Computed properties of K4ZnBi2 (R-3m)

K4ZnBi2 was derived from K4ZnSb2 (R-3m; itself a constructed crystal) by replacing Sb by Bi.

Structure relaxed by r2SCAN in our DFT code. Also run on that structure: the hybrid HSE06 (VASP). Relaxed separately: PBEsol (our DFT code) and the machine-learned potential PET-OMAD-S.

Computing times, on virtual CPUs of a shared AMD EPYC server
Method | k-points | One run
r2SCAN (our DFT code) | 5×5×5 | 60 s on 1 CPU
PBEsol (our DFT code) | 5×5×5 | 32 s on 1 CPU
SCAN+rVV10 (VASP) | 5×5×5 | not given
SCAN0 (VASP) | 3×3×3 | not given
HSE06 (VASP) | 3×3×3 | not given
PET-OMAD-S | n/a | under 1 s on 1 CPU
One run is the wall time to compute the 7-atom cell from scratch, at fixed geometry with those k-points, plus any analysis of its bands, orbitals and charges, which differs between methods.

Spin-orbit coupling is left out of the properties listed below, though the crystal holds Bi.

Band gap (eV): r2SCAN gives 0.84, HSE06 gives 0.96, PBEsol gives 0.47
Formation energy (eV/atom): r2SCAN gives −0.484, PBEsol gives −0.337, PET-OMAD-S gives −0.347
Volume per atom (Å³): r2SCAN gives 44.84, PBEsol gives 43.66, PET-OMAD-S gives 43.36
Bulk modulus (GPa): PBEsol gives 12, PET-OMAD-S gives 12
Harmonic-mean electron mass (m_e): r2SCAN gives 0.207, PBEsol gives 0.176
Shear modulus (GPa): PBEsol gives 5, PET-OMAD-S gives 6

In r2SCAN the gap is nearly direct; the valence edge is mainly Bi p; the conduction edge is mainly K s and Bi s. SCAN0 typically makes a semiconductor's gap 0.7 eV too wide. The hybrid SCAN0 in the program VASP disagrees on the band gap, giving 1.64 eV.

At 0 K, r2SCAN finds no imaginary vibration at the zone centre.

The crystal is trigonal (R-3m). Its primitive cell in POSCAR format:
K4ZnBi2
1.0
-3.0446 0 5.2733
-6.0891 0 0
3.0446 -9.7754 -1.7578
K Zn Bi
4 1 2
Direct
0.2091 0.2091 0.6272
0.7909 0.7909 0.3728
0.3798 0.3798 0.1395
0.6202 0.6202 0.8605
0 0 0
0.0869 0.0869 0.2608
0.9131 0.9131 0.7392